Relaxed surfaces of CaHf2Ir3 (P4/mmm)

Miller indices refer to the conventional cell with roughly a = 3.2 Å, c = 10.7 Å. A slab's termination, or an adsorbate's site, needn't be the most stable one. Unless it was free, the lattice is the bulk crystal's, which may come from another functional.

A (110) slab (4 Ca, 8 Hf and 12 Ir atoms), relaxed in r2SCAN:
24
Lattice="4.545 0 0 0 10.6957 0 0 0 21.8375" pbc="T T F"
Ca 0 0 7.092
Hf 0 3.682 7.471
Hf 0 7.014 7.471
Ir 2.273 2.247 7.604
Ir 2.273 8.449 7.604
Ir 2.273 5.348 7.7
Ca 2.273 0 9.688
Ir 0 2.15 9.723
Ir 0 8.546 9.723
Hf 2.273 3.611 9.782
Ir 0 5.348 9.766
Hf 2.273 7.085 9.782
Ca 0 0 12.15
Ir 2.273 2.15 12.115
Hf 0 3.611 12.055
Ir 2.273 5.348 12.071
Hf 0 7.085 12.055
Ir 2.273 8.546 12.115
Ir 0 5.348 14.138
Ir 0 2.247 14.233
Ir 0 8.449 14.233
Hf 2.273 3.682 14.367
Hf 2.273 7.014 14.367
Ca 2.273 0 14.746

A (110) slab with CO added as an adsorbate (1 C, 8 Ca, 16 Hf, 24 Ir and 1 O atoms), relaxed in r2SCAN with the first 24 atoms held:
50
Lattice="9.09 0 0 0 10.6957 0 0 0 21.8375" pbc="T T F"
Ca 0 0 5.842
Ca 4.545 0 5.842
Hf 0 3.682 6.221
Hf 4.545 3.682 6.221
Hf 0 7.014 6.221
Hf 4.545 7.014 6.221
Ir 2.273 2.247 6.354
Ir 6.818 2.247 6.354
Ir 2.273 5.348 6.45
Ir 6.818 5.348 6.45
Ir 2.273 8.449 6.354
Ir 6.818 8.449 6.354
Ca 2.273 0 8.438
Ca 6.818 0 8.438
Ir 0 2.15 8.473
Ir 4.545 2.15 8.473
Hf 2.273 3.611 8.532
Hf 6.818 3.611 8.532
Ir 0 5.348 8.516
Ir 4.545 5.348 8.516
Hf 2.273 7.085 8.532
Hf 6.818 7.085 8.532
Ir 0 8.546 8.473
Ir 4.545 8.546 8.473
Hf 4.549 3.601 10.809
Hf 0.008 3.691 10.756
Ir 2.296 5.348 10.824
Ir 6.809 5.344 10.825
Hf 0.005 7.074 10.811
Hf 4.547 7.077 10.802
Ca 4.561 0.004 10.928
Ir 2.192 2.192 10.935
Ir 6.898 2.19 10.9
Ir 2.276 8.52 10.899
Ir 6.819 8.512 10.899
Ca 9.07 10.661 10.946
Ir 0.023 5.3 12.887
Ir 4.558 5.32 12.883
Ir 4.569 2.256 12.987
Ir 9.087 8.346 13.005
Ir 4.546 8.439 12.994
Ir 0.052 2.117 13.118
Hf 6.839 3.682 13.124
Hf 2.306 6.989 13.145
Hf 6.792 6.971 13.145
Hf 2.298 3.699 13.158
Ca 2.32 10.678 13.525
Ca 6.711 10.57 13.657
C 8.682 1.35 14.691
O 8.208 0.759 15.61

A (110) slab with CO added as an adsorbate (1 C, 8 Ca, 16 Hf, 24 Ir and 1 O atoms), relaxed in r2SCAN with the first 24 atoms held:
50
Lattice="9.09 0 0 0 10.6957 0 0 0 21.8375" pbc="T T F"
Ca 0 0 5.842
Ca 4.545 0 5.842
Hf 0 3.682 6.221
Hf 4.545 3.682 6.221
Hf 0 7.014 6.221
Hf 4.545 7.014 6.221
Ir 2.273 2.247 6.354
Ir 6.818 2.247 6.354
Ir 2.273 5.348 6.45
Ir 6.818 5.348 6.45
Ir 2.273 8.449 6.354
Ir 6.818 8.449 6.354
Ca 2.273 0 8.438
Ca 6.818 0 8.438
Ir 0 2.15 8.473
Ir 4.545 2.15 8.473
Hf 2.273 3.611 8.532
Hf 6.818 3.611 8.532
Ir 0 5.348 8.516
Ir 4.545 5.348 8.516
Hf 2.273 7.085 8.532
Hf 6.818 7.085 8.532
Ir 0 8.546 8.473
Ir 4.545 8.546 8.473
Hf 0 3.616 10.811
Hf 4.545 3.619 10.805
Ir 2.287 5.35 10.825
Ir 6.803 5.35 10.825
Hf 0 7.009 10.759
Hf 4.545 7.093 10.811
Ca 0 0.041 10.915
Ir 2.274 2.176 10.893
Ir 6.816 2.176 10.893
Ir 2.188 8.513 10.921
Ir 6.902 8.513 10.921
Ca 4.545 10.689 10.921
Ir 0 5.383 12.883
Ir 4.545 5.373 12.884
Ir 4.545 2.248 12.987
Ir 0 2.319 13
Ir 4.545 8.434 12.987
Hf 2.296 3.705 13.144
Hf 6.794 3.705 13.144
Hf 2.266 7.005 13.136
Hf 6.825 7.005 13.136
Ir 0 8.602 13.135
Ca 2.302 0.04 13.535
Ca 6.788 0.04 13.535
C 0 9.135 14.879
O 0 9.488 15.999

A (110) slab (8 Ca, 16 Hf and 24 Ir atoms), relaxed in HSE06+D4 with the first 24 atoms held:
48
Lattice="9.09 0 0 0 10.6957 0 0 0 21.8375" pbc="T T F"
Ca 0 0 5.842
Ca 4.545 0 5.842
Hf 0 3.682 6.221
Hf 4.545 3.682 6.221
Hf 0 7.014 6.221
Hf 4.545 7.014 6.221
Ir 2.273 2.247 6.354
Ir 6.818 2.247 6.354
Ir 2.273 5.348 6.45
Ir 6.818 5.348 6.45
Ir 2.273 8.449 6.354
Ir 6.818 8.449 6.354
Ca 2.273 0 8.438
Ca 6.818 0 8.438
Ir 0 2.15 8.473
Ir 4.545 2.15 8.473
Hf 2.273 3.611 8.532
Hf 6.818 3.611 8.532
Ir 0 5.348 8.516
Ir 4.545 5.348 8.516
Hf 2.273 7.085 8.532
Hf 6.818 7.085 8.532
Ir 0 8.546 8.473
Ir 4.545 8.546 8.473
Hf 0 3.617 10.745
Hf 4.545 3.617 10.745
Hf 0 7.079 10.745
Hf 4.545 7.079 10.745
Ca 0 0 10.799
Ca 4.545 0 10.799
Ir 2.273 2.126 10.812
Ir 6.818 2.126 10.812
Ir 2.273 5.348 10.756
Ir 6.818 5.348 10.756
Ir 2.273 8.57 10.812
Ir 6.818 8.57 10.812
Ir 0 5.348 12.811
Ir 4.545 5.348 12.811
Ir 0 2.266 12.895
Ir 4.545 2.266 12.895
Ir 0 8.43 12.895
Ir 4.545 8.43 12.895
Hf 2.273 3.708 13.042
Hf 6.818 3.708 13.042
Hf 2.273 6.988 13.042
Hf 6.818 6.988 13.042
Ca 2.273 0 13.34
Ca 6.818 0 13.34

A (110) slab with CO added as an adsorbate (1 C, 8 Ca, 16 Hf, 24 Ir and 1 O atoms), relaxed in HSE06+D4 with the first 24 atoms held:
50
Lattice="9.09 0 0 0 10.6957 0 0 0 21.8375" pbc="T T F"
Ca 0 0 5.842
Ca 4.545 0 5.842
Hf 0 3.682 6.221
Hf 4.545 3.682 6.221
Hf 0 7.014 6.221
Hf 4.545 7.014 6.221
Ir 2.273 2.247 6.354
Ir 6.818 2.247 6.354
Ir 2.273 5.348 6.45
Ir 6.818 5.348 6.45
Ir 2.273 8.449 6.354
Ir 6.818 8.449 6.354
Ca 2.273 0 8.438
Ca 6.818 0 8.438
Ir 0 2.15 8.473
Ir 4.545 2.15 8.473
Hf 2.273 3.611 8.532
Hf 6.818 3.611 8.532
Ir 0 5.348 8.516
Ir 4.545 5.348 8.516
Hf 2.273 7.085 8.532
Hf 6.818 7.085 8.532
Ir 0 8.546 8.473
Ir 4.545 8.546 8.473
Hf 0 3.617 10.745
Hf 4.545 3.626 10.743
Hf 0 7.032 10.711
Ca 0 0.023 10.804
Ir 2.278 2.133 10.822
Ir 6.812 2.133 10.822
Ir 2.285 5.352 10.753
Ir 6.805 5.352 10.753
Hf 4.545 7.086 10.751
Ca 4.545 10.682 10.816
Ir 2.197 8.548 10.855
Ir 6.893 8.548 10.855
Ir 0 5.375 12.786
Ir 4.545 5.375 12.809
Ir 0 2.299 12.887
Ir 4.545 2.283 12.897
Ir 4.545 8.395 12.904
Hf 2.281 3.729 13.047
Hf 6.809 3.729 13.047
Hf 2.241 7.008 13.06
Hf 6.849 7.008 13.06
Ir 0 8.607 13.059
Ca 2.256 0.039 13.345
Ca 6.834 0.039 13.345
C 0 9.045 14.829
O 0 9.308 15.963

A (110) slab with CO added as an adsorbate (1 C, 8 Ca, 16 Hf, 24 Ir and 1 O atoms), relaxed in HSE06+D4 with the first 24 atoms held:
50
Lattice="9.09 0 0 0 10.6957 0 0 0 21.8375" pbc="T T F"
Ca 0 0 5.842
Ca 4.545 0 5.842
Hf 0 3.682 6.221
Hf 4.545 3.682 6.221
Hf 0 7.014 6.221
Hf 4.545 7.014 6.221
Ir 2.273 2.247 6.354
Ir 6.818 2.247 6.354
Ir 2.273 5.348 6.45
Ir 6.818 5.348 6.45
Ir 2.273 8.449 6.354
Ir 6.818 8.449 6.354
Ca 2.273 0 8.438
Ca 6.818 0 8.438
Ir 0 2.15 8.473
Ir 4.545 2.15 8.473
Hf 2.273 3.611 8.532
Hf 6.818 3.611 8.532
Ir 0 5.348 8.516
Ir 4.545 5.348 8.516
Hf 2.273 7.085 8.532
Hf 6.818 7.085 8.532
Ir 0 8.546 8.473
Ir 4.545 8.546 8.473
Hf 0.008 3.671 10.706
Hf 0.004 7.074 10.747
Hf 4.549 7.073 10.743
Ca 4.555 0.014 10.821
Ir 6.893 2.152 10.844
Hf 4.55 3.608 10.75
Ir 2.295 5.346 10.753
Ir 6.812 5.342 10.756
Ir 2.28 8.559 10.832
Ir 6.816 8.558 10.828
Ca 9.077 10.677 10.833
Ir 2.204 2.159 10.866
Ir 0.025 5.308 12.795
Ir 4.557 5.317 12.809
Ir 4.574 2.293 12.904
Ir 0 8.358 12.898
Ir 4.553 8.415 12.902
Ir 0.038 2.099 13.034
Hf 2.268 3.692 13.08
Hf 6.862 3.683 13.053
Hf 2.297 6.964 13.052
Hf 6.806 6.952 13.053
Ca 6.779 10.595 13.436
Ca 2.277 10.68 13.356
C 8.719 1.335 14.621
O 8.29 0.759 15.558
